Relaxed crystal structures

FeB (Cmcm), relaxed in PBEsol:
{"group": "Cmcm", "cell": {"a": 2.834, "b": 7.384, "c": 2.953}, "sites": [["Fe", "4c", 0, 0.1408, 0.25], ["B", "4c", 0, 0.4283, 0.25]]}

CoTe (C2/m), relaxed in r2SCAN:
{"group": "C2/m", "cell": {"a": 5.502, "b": 5.392, "c": 6.268, "beta": 91.54}, "sites": [["Co", "4g", 0, 0.2484, 0], ["Te", "4i", 0.2412, 0, 0.7368]]}

ZrFe (Cmcm), relaxed in r2SCAN:
{"group": "Cmcm", "cell": {"a": 3.447, "b": 10.409, "c": 3.906}, "sites": [["Zr", "4c", 0, 0.1462, 0.25], ["Fe", "4c", 0, 0.4286, 0.25]]}

LuFe (Cmcm), relaxed in r2SCAN:
{"group": "Cmcm", "cell": {"a": 3.72, "b": 10.639, "c": 4.044}, "sites": [["Lu", "4c", 0, 0.1486, 0.25], ["Fe", "4c", 0, 0.4392, 0.25]]}
